Relaxed structures: R-3m Bi(0001) on Im-3m Fe(111)

3 cells of Bi(0001) on 4 of Fe(111), with [1-100] along [10-1]; the film is strained by +3.1% and +3.1% in the plane and −4.1% along its normal. The learned potential PET-MAD placed the film on the substrate, for up to three pairs of terminations. DFT then relaxed up to 6 Å on each side of the interface, with the rest of the substrate held and the rest of the film rigid, and the same atoms of each slab alone.

The interface (Bi18Fe56), relaxed in r2SCAN+rVV10:
74
Lattice="8.075 0 0 -4.0375 6.9932 0 0 0 35.84" pbc="T T F"
Fe 0 2.331 7.039
Fe 4.038 2.331 7.039
Fe -2.019 5.828 7.039
Fe 2.019 5.828 7.039
Fe 0 0 7.863
Fe 4.037 0 7.863
Fe -2.019 3.497 7.863
Fe 2.019 3.497 7.863
Fe 2.019 1.165 8.687
Fe 6.056 1.165 8.687
Fe 0 4.662 8.687
Fe 4.037 4.662 8.687
Fe 0 2.331 9.511
Fe 4.038 2.331 9.511
Fe -2.019 5.828 9.511
Fe 2.019 5.828 9.511
Fe 0 0 10.335
Fe 4.038 0 10.335
Fe -2.019 3.497 10.335
Fe 2.019 3.497 10.335
Fe 2.019 1.165 11.16
Fe 6.056 1.165 11.16
Fe 0 4.662 11.16
Fe 4.037 4.662 11.16
Fe 0 2.331 11.984
Fe 4.038 2.331 11.984
Fe -2.019 5.828 11.984
Fe 2.019 5.828 11.984
Fe 4.032 0.004 12.783
Fe 2.015 3.498 12.787
Fe 6.045 3.497 12.805
Fe 4.028 6.991 12.794
Fe 2.007 1.166 13.611
Fe 6.043 1.168 13.619
Fe -0.014 4.663 13.622
Fe 4.025 4.662 13.62
Fe -0.018 2.326 14.438
Fe -2.041 5.827 14.437
Fe 4.028 2.34 14.466
Fe 2.003 5.824 14.461
Fe 4.016 0.007 15.232
Fe 1.998 3.487 15.244
Fe -2.022 3.506 15.315
Fe 4.017 6.987 15.275
Fe 6.018 1.152 16.091
Fe 4.002 4.65 16.095
Fe 2.031 1.179 16.153
Fe 0.002 4.668 16.151
Fe -0.033 2.242 16.877
Fe -2.109 5.851 16.872
Fe 4.048 2.354 16.971
Fe 2.031 5.84 16.963
Fe -0.116 6.868 17.55
Fe 1.828 3.476 17.588
Fe 0.067 0.048 17.802
Fe -1.659 3.711 17.795
Bi 5.851 1.215 18.886
Bi 3.987 4.457 18.902
Bi 0.753 2.197 19.707
Bi -1.727 6.554 19.668
Bi 1.19 5.338 19.845
Bi -1.649 3.727 20.956
Bi 4.957 1.325 23.136
Bi 0.923 3.663 23.185
Bi -3.131 5.984 23.18
Bi -0.42 1.333 24.729
Bi 3.618 3.664 24.729
Bi -0.42 5.995 24.729
Bi 2.268 1.332 27.223
Bi -1.769 3.663 27.223
Bi 2.268 5.994 27.223
Bi 4.962 1.329 28.759
Bi 0.925 3.66 28.759
Bi -3.113 5.991 28.759

The strained slab of R-3m Bi(0001) alone (Bi18), relaxed in r2SCAN+rVV10:
18
Lattice="8.075 0 0 -4.0375 6.9932 0 0 0 23.04" pbc="T T F"
Bi -0.453 1.252 6.779
Bi 3.585 3.583 6.779
Bi -0.453 5.914 6.779
Bi 2.244 1.26 8.348
Bi -1.794 3.591 8.348
Bi 2.244 5.923 8.348
Bi 4.951 1.287 10.712
Bi 0.913 3.618 10.712
Bi -3.124 5.949 10.712
Bi -0.428 1.294 12.259
Bi 3.609 3.625 12.259
Bi -0.428 5.956 12.259
Bi 2.26 1.293 14.753
Bi -1.777 3.624 14.753
Bi 2.26 5.955 14.753
Bi 4.954 1.29 16.289
Bi 0.916 3.621 16.289
Bi -3.121 5.952 16.289
